Relaxed surfaces of SnPt3 (Pm-3m)

Miller indices refer to the conventional cell with roughly a = 4.0 Å. A slab's termination, or an adsorbate's site, needn't be the most stable one. Unless it was free, the lattice is the bulk crystal's, which may come from another functional.

A (111) slab with C added as an adsorbate (CPt36Sn12), relaxed in r2SCAN with the first 24 atoms held:
49
Lattice="8.5389 4.9299 0 0 9.8599 0 0 0 21.252" pbc="T T F"
Sn 0 3.287 5.738
Sn 5.693 3.287 5.738
Sn 2.846 8.217 5.738
Pt 1.433 0.827 5.945
Pt 2.846 3.275 5.945
Pt 1.413 5.757 5.945
Pt 4.279 5.757 5.945
Pt 7.106 5.757 5.945
Pt 0 8.205 5.945
Pt 5.693 8.205 5.945
Pt 4.26 10.687 5.945
Pt 7.125 10.687 5.945
Pt 0 1.646 8.232
Sn 2.846 1.643 8.174
Pt 1.421 4.107 8.232
Pt 4.272 4.107 8.232
Pt 7.113 4.107 8.232
Sn 0 6.573 8.174
Pt 2.846 6.576 8.232
Sn 5.693 6.573 8.174
Pt 1.426 9.037 8.232
Pt 4.267 9.037 8.232
Pt 7.118 9.037 8.232
Pt 5.693 11.506 8.232
Sn 0 0 10.469
Pt 1.404 2.441 10.535
Sn 2.846 4.93 10.548
Pt 5.723 4.924 10.538
Pt 1.412 7.424 10.537
Pt 7.135 7.371 10.535
Pt 2.815 9.854 10.538
Sn 5.693 9.86 10.548
Pt 7.127 12.354 10.537
Pt 4.262 2.461 10.554
Pt 0 4.938 10.554
Pt 4.277 7.391 10.554
Pt 2.712 3.306 12.837
Pt 4.319 5.628 12.838
Pt 1.505 5.858 12.838
Pt 5.826 8.236 12.837
Pt 4.22 10.558 12.838
Pt 7.034 10.788 12.838
Pt 1.434 0.831 12.893
Pt 7.105 5.761 12.893
Pt 0 8.206 12.892
Sn 5.473 3.161 13.001
Sn 0 3.541 13.003
Sn 3.066 8.091 13.001
C 0 0.002 13.844

A (111) slab with C added as an adsorbate (CPt36Sn12), relaxed in r2SCAN with the first 24 atoms held:
49
Lattice="8.5389 4.9299 0 0 9.8599 0 0 0 21.252" pbc="T T F"
Sn 0 3.287 5.738
Sn 5.693 3.287 5.738
Sn 2.846 8.217 5.738
Pt 1.433 0.827 5.945
Pt 2.846 3.275 5.945
Pt 1.413 5.757 5.945
Pt 4.279 5.757 5.945
Pt 7.106 5.757 5.945
Pt 0 8.205 5.945
Pt 5.693 8.205 5.945
Pt 4.26 10.687 5.945
Pt 7.125 10.687 5.945
Pt 0 1.646 8.232
Sn 2.846 1.643 8.174
Pt 1.421 4.107 8.232
Pt 4.272 4.107 8.232
Pt 7.113 4.107 8.232
Sn 0 6.573 8.174
Pt 2.846 6.576 8.232
Sn 5.693 6.573 8.174
Pt 1.426 9.037 8.232
Pt 4.267 9.037 8.232
Pt 7.118 9.037 8.232
Pt 5.693 11.506 8.232
Pt 1.415 2.444 10.518
Pt 4.255 2.482 10.518
Sn 2.82 4.945 10.544
Pt 5.67 4.934 10.518
Pt 4.284 7.412 10.518
Pt 7.124 7.374 10.518
Sn 0 9.83 10.544
Pt 2.869 9.864 10.518
Sn 5.719 9.875 10.544
Pt 0 4.932 10.569
Pt 1.422 7.394 10.569
Pt 7.117 12.324 10.569
Pt 2.773 3.335 12.795
Pt 7.121 5.664 12.795
Pt 4.191 5.791 12.795
Pt 5.766 8.265 12.795
Pt 1.418 10.594 12.795
Pt 4.348 10.721 12.795
Sn 0 3.155 12.946
Sn 5.578 3.353 12.946
Sn 2.96 8.282 12.946
Pt 1.401 5.764 13.052
Pt 0 8.191 13.052
Pt 7.138 10.694 13.052
C 0 6.573 14.125

A (111) slab with CH3 added as an adsorbate (CH3Pt36Sn12), relaxed in r2SCAN with the first 24 atoms held:
52
Lattice="8.5389 4.9299 0 0 9.8599 0 0 0 21.252" pbc="T T F"
Sn 0 3.287 5.738
Sn 5.693 3.287 5.738
Sn 2.846 8.217 5.738
Pt 1.433 0.827 5.945
Pt 2.846 3.275 5.945
Pt 1.413 5.757 5.945
Pt 4.279 5.757 5.945
Pt 7.106 5.757 5.945
Pt 0 8.205 5.945
Pt 5.693 8.205 5.945
Pt 4.26 10.687 5.945
Pt 7.125 10.687 5.945
Pt 0 1.646 8.232
Sn 2.846 1.643 8.174
Pt 1.421 4.107 8.232
Pt 4.272 4.107 8.232
Pt 7.113 4.107 8.232
Sn 0 6.573 8.174
Pt 2.846 6.576 8.232
Sn 5.693 6.573 8.174
Pt 1.426 9.037 8.232
Pt 4.267 9.037 8.232
Pt 7.118 9.037 8.232
Pt 5.693 11.506 8.232
Pt 1.444 2.467 10.513
Pt 0 4.921 10.512
Pt 1.445 7.386 10.518
Pt 4.311 7.373 10.519
Pt 2.863 9.846 10.518
Pt 4.279 12.329 10.512
Pt 7.126 12.308 10.514
Sn 2.871 4.927 10.563
Pt 5.76 4.915 10.57
Pt 7.165 7.343 10.571
Sn 5.708 9.84 10.563
Sn 0.009 9.855 10.576
Pt 2.836 3.295 12.813
Pt 1.445 5.746 12.801
Pt 4.262 5.728 12.82
Pt 0.017 8.221 12.785
Pt 5.712 8.236 12.82
Pt 1.427 10.669 12.784
Pt 4.285 10.665 12.801
Pt 7.103 10.69 12.813
Sn 0.006 3.33 12.949
Sn 5.66 13.121 12.947
Pt 7.114 5.751 13.023
Sn 2.872 8.203 12.975
C 7.318 5.635 15.091
H 7.279 4.608 15.446
H 8.244 6.088 15.436
H 6.461 6.197 15.468

A (111) slab with CH3 added as an adsorbate (CH3Pt36Sn12), relaxed in r2SCAN with the first 24 atoms held:
52
Lattice="8.5389 4.9299 0 0 9.8599 0 0 0 21.252" pbc="T T F"
Sn 0 3.287 5.738
Sn 5.693 3.287 5.738
Sn 2.846 8.217 5.738
Pt 1.433 0.827 5.945
Pt 2.846 3.275 5.945
Pt 1.413 5.757 5.945
Pt 4.279 5.757 5.945
Pt 7.106 5.757 5.945
Pt 0 8.205 5.945
Pt 5.693 8.205 5.945
Pt 4.26 10.687 5.945
Pt 7.125 10.687 5.945
Pt 0 1.646 8.232
Sn 2.846 1.643 8.174
Pt 1.421 4.107 8.232
Pt 4.272 4.107 8.232
Pt 7.113 4.107 8.232
Sn 0 6.573 8.174
Pt 2.846 6.576 8.232
Sn 5.693 6.573 8.174
Pt 1.426 9.037 8.232
Pt 4.267 9.037 8.232
Pt 7.118 9.037 8.232
Pt 5.693 11.506 8.232
Pt 1.417 2.439 10.537
Pt 4.259 2.464 10.526
Pt 0 4.928 10.501
Pt 1.434 7.373 10.494
Pt 4.28 7.394 10.526
Pt 7.122 7.369 10.537
Pt 7.105 12.303 10.494
Sn 0 0.004 10.575
Sn 2.864 4.914 10.565
Pt 5.734 4.922 10.566
Sn 5.675 9.844 10.565
Pt 2.805 9.852 10.566
Pt 0 8.154 12.743
Pt 2.808 3.279 12.828
Pt 4.276 5.721 12.821
Pt 1.471 5.765 12.8
Pt 5.731 8.209 12.828
Pt 4.262 10.651 12.821
Pt 7.068 10.695 12.8
Sn 0 3.406 12.881
Pt 7.156 5.674 12.913
Pt 1.383 10.604 12.913
Sn 5.637 3.261 12.965
Sn 2.902 8.191 12.965
C 0 0.659 14.77
H 0.867 1.236 15.128
H 7.672 6.166 15.128
H 0 9.537 15.227
